Relaxed point defects in Ho3Ge4Si (P-62c)

Each is one defect in a periodic cell, named by the atoms that it adds and removes. Nearby atoms may have rearranged, and its site needn't be the most stable one. Unless it was free, the lattice is the bulk crystal's, which may come from another functional.

One Ho vacancy (Ge24Ho17Si6), relaxed in r2SCAN:
47
Lattice="6.834 0 -8.1898 -3.417 5.9184 -8.1898 3.417 5.9184 8.1898" pbc="T T T"
Si 3.435 5.896 -14.39
Si 3.412 5.918 -10.264
Ge 4.943 3.994 -10.225
Ge 4.339 8.187 -10.246
Ge 0.968 5.645 -10.135
Ho 5.716 1.951 -8.183
Ho 2.285 3.975 -8.177
Ho 5.674 5.919 -8.189
Ho 2.297 7.858 -8.198
Ho 5.718 9.879 -8.194
Ge 0.973 6.199 -6.234
Ge 4.347 3.661 -6.146
Ge -0.037 3.938 -6.116
Ge 6.861 3.901 -6.116
Si 3.411 5.92 -6.123
Ge 4.942 7.846 -6.145
Ge 3.412 9.858 -6.133
Ho 5.715 1.947 -4.104
Ho 2.281 3.97 -4.105
Ho -1.163 5.909 -4.109
Ho 5.669 5.93 -4.081
Ho 2.268 7.869 -4.105
Ho 5.677 9.895 -4.069
Ge 3.391 1.979 -2.128
Ge 0.981 5.586 -2.061
Si 3.413 5.927 -2.054
Ge 0.019 7.927 -2.074
Ge 0.901 2.299 -2.05
Ge 4.901 3.976 -2.037
Ge 7.839 5.572 -2.05
Ge 6.826 7.895 -2.035
Ge 4.303 8.211 -2.035
Ge 1.548 9.984 -1.909
Ho 2.272 3.98 -0.016
Ho 5.679 5.917 0.005
Ho 2.267 7.862 0.01
Ge 1.556 1.847 1.909
Ge 4.313 3.627 2.031
Ge 4.89 7.851 2.039
Si 3.408 5.908 2.058
Ge 0.978 6.248 2.051
Ge 7.845 6.246 2.06
Ge 0.883 9.524 2.073
Ho 2.286 3.954 4.087
Ho 5.666 5.907 4.093
Ho 2.278 7.87 4.103
Si 3.427 5.931 6.177

One Ge vacancy (Ge23Ho18Si6), relaxed in r2SCAN:
47
Lattice="6.834 0 -8.1898 -3.417 5.9184 -8.1898 3.417 5.9184 8.1898" pbc="T T T"
Si 3.428 5.904 -14.335
Ge 4.994 4.005 -10.261
Ge 0.991 5.556 -10.198
Si 3.428 5.915 -10.241
Ge 4.316 8.21 -10.247
Ho 5.67 1.928 -8.185
Ho 2.339 3.963 -8.15
Ho -1.185 5.962 -8.15
Ho 5.669 5.962 -8.185
Ho 2.291 7.871 -8.199
Ho 5.706 9.886 -8.199
Ge 0 3.946 -6.155
Ge 4.675 3.884 -6.141
Si 3.399 5.916 -6.145
Ge 0.969 6.309 -6.138
Ge 4.908 7.861 -6.141
Ge 3.417 9.864 -6.143
Ho 5.666 1.919 -4.097
Ho 2.335 3.963 -4.14
Ho -1.183 5.959 -4.14
Ho 5.663 5.97 -4.097
Ho 2.297 7.879 -4.082
Ho 5.696 9.886 -4.082
Ge 3.399 1.974 -2.05
Ge 0.869 2.323 -2.071
Ge 4.952 3.994 -2.057
Ge 0.971 5.509 -2.071
Ge 7.817 5.551 -2.057
Si 3.408 5.911 -2.051
Ge 0.008 7.875 -2.05
Ge 6.844 7.906 -2.05
Ge 4.316 8.2 -2.009
Ge 1.527 9.917 -2.009
Ho 2.329 3.946 0.005
Ho 5.671 5.917 -0.01
Ho 2.263 7.83 0.04
Ge 1.133 2.106 2.049
Ge 4.354 3.656 2.049
Ge 1.027 5.846 2.049
Si 3.424 5.935 2.045
Ge 7.823 6.238 2.049
Ge 4.979 7.843 2.052
Ge 0.886 9.522 2.052
Ho 2.264 7.833 4.049
Ho 2.339 3.947 4.093
Ho 5.675 5.909 4.108
Si 3.415 5.93 6.139
